Relaxed point defects in Ba2CuNbO6 (Fm-3m)

Each is one defect in a periodic cell, named by the atoms that it adds and removes. Nearby atoms may have rearranged, and its site needn't be the most stable one. Unless it was free, the lattice is the bulk crystal's, which may come from another functional.

One O vacancy (Ba16Cu8Nb8O47, net moment 0.9 μB), relaxed in r2SCAN:
79
Lattice="-8.0637 0 -8.0637 0 -8.0637 8.0637 -8.0637 8.0637 0" pbc="T T T"
O -7.992 0 -6.057
Ba -10.086 1.999 -6.065
O -12.085 4.037 -6.024
Ba -14.1 6.005 -6.005
O -8.066 -1.996 -4.041
O -10.056 -0.001 -4.042
Nb -8.052 -0.001 -4.047
O -6.069 0 -4.031
Cu -4.044 0 -4.019
O -12.085 2.041 -4.027
O -8.066 1.995 -4.041
Cu -16.124 4.032 -4.032
O -14.083 4.032 -4.032
Nb -12.083 4.032 -4.032
O -10.092 4.032 -4.032
O -12.085 6.024 -4.037
Ba -10.042 -2.06 -2.059
O -8.068 -0.001 -2.062
Ba -14.101 2.059 -2.059
Ba -10.042 2.06 -2.06
O -8.066 -4.041 -1.996
Ba -6.049 -2.013 -2.012
O -4.07 -0.001 -1.991
Ba -6.049 2.013 -2.013
O -12.085 4.027 -2.041
O -8.066 4.041 -1.995
Ba -10.086 6.065 -1.999
O -12.202 0 -1.919
O -7.992 -6.057 0
O -10.057 -4.043 0
Nb -8.052 -4.048 0
O -6.07 -4.031 -0.001
Cu -4.044 -4.018 0
O -8.068 -2.063 0
O -4.071 -1.992 -0.001
O -12.202 -1.919 0
Nb -11.847 0 0
O -10.015 0 0
Cu -7.996 0 0
O -6.078 -0.001 0.001
Nb -4.051 0 0
O -2.15 -0.001 0.001
Cu -0.039 0 0
O -12.202 1.919 0
O -4.07 1.991 0.001
O -8.068 2.062 0.001
O -10.056 4.042 0.001
Nb -8.052 4.047 0.001
O -6.069 4.031 0
Cu -4.044 4.019 0
O -7.992 6.057 0
O -12.202 0 1.919
O -8.067 -4.041 1.995
O -4.023 -4.036 2.041
Ba -6.049 -2.012 2.012
Ba -2.023 -1.999 1.999
O -4.071 0.001 1.992
Ba -6.049 2.012 2.013
O -8.066 4.041 1.996
Ba -6.038 -6.005 2.058
Ba -10.042 -2.059 2.059
O -8.068 0 2.063
Ba -10.042 2.059 2.06
O -4.024 -6.024 4.028
Cu -8.06 -4.032 4.032
O -6.022 -4.032 4.032
Nb -4.02 -4.032 4.032
O -2.031 -4.032 4.032
O -8.067 -1.995 4.041
O -4.023 -2.041 4.036
O -10.057 0 4.043
Nb -8.052 0 4.048
O -6.07 0.001 4.031
Cu -4.044 0 4.018
O -8.066 1.996 4.041
O -4.024 -4.028 6.024
Ba -6.038 -2.058 6.005
Ba -2.022 -6.065 6.065
O -7.992 0 6.057
